Relaxed crystal structures

BaYCuS3 (Cmcm), relaxed in HSE06:
{"group": "Cmcm", "cell": {"a": 4.021, "b": 13.521, "c": 10.231}, "sites": [["Ba", "4c", 0, 0.2547, 0.25], ["Y", "4a", 0, 0, 0], ["Cu", "4c", 0, 0.5304, 0.25], ["S", "4c", 0, 0.9323, 0.25], ["S", "8f", 0, 0.3691, 0.5634]]}

CuAlTe2 (P-4m2), relaxed in HSE06:
{"group": "P-4m2", "cell": {"a": 4.257, "c": 6.091}, "sites": [["Cu", "1a", 0, 0, 0], ["Al", "1c", 0.5, 0.5, 0.5], ["Te", "2g", 0, 0.5, 0.2428]]}

CuCd2AlTe4 (I-42m), relaxed in HSE06:
{"group": "I-42m", "cell": {"a": 6.298, "c": 12.652}, "sites": [["Cu", "2a", 0, 0, 0], ["Al", "2b", 0, 0, 0.5], ["Cd", "4d", 0, 0.5, 0.25], ["Te", "8i", 0.2502, 0.2502, 0.1125]]}

LiCuGa2Te4 (I-4), relaxed in HSE06:
{"group": "I-4", "cell": {"a": 6.171, "c": 12.037}, "sites": [["Cu", "2a", 0, 0, 0], ["Li", "2c", 0, 0.5, 0.25], ["Ga", "2b", 0, 0, 0.5], ["Ga", "2d", 0, 0.5, 0.75], ["Te", "8g", 0.2535, 0.2432, 0.1221]]}

CuMgGaTe3 (C2221), relaxed in HSE06:
{"group": "C222_1", "cell": {"a": 18.603, "b": 6.196, "c": 6.169}, "sites": [["Mg", "4a", 0.7519, 0, 0], ["Cu", "4a", 0.4202, 0, 0], ["Ga", "4a", 0.0784, 0, 0], ["Te", "4b", 0, 0.7425, 0.25], ["Te", "8c", 0.8418, 0.2532, 0.2529]]}

CuBeGaTe3 (C2221), relaxed in HSE06:
{"group": "C222_1", "cell": {"a": 17.759, "b": 5.916, "c": 5.886}, "sites": [["Be", "4a", 0.7509, 0, 0], ["Cu", "4a", 0.4118, 0, 0], ["Ga", "4a", 0.0858, 0, 0], ["Te", "4b", 0, 0.7381, 0.25], ["Te", "8c", 0.8255, 0.2542, 0.249]]}
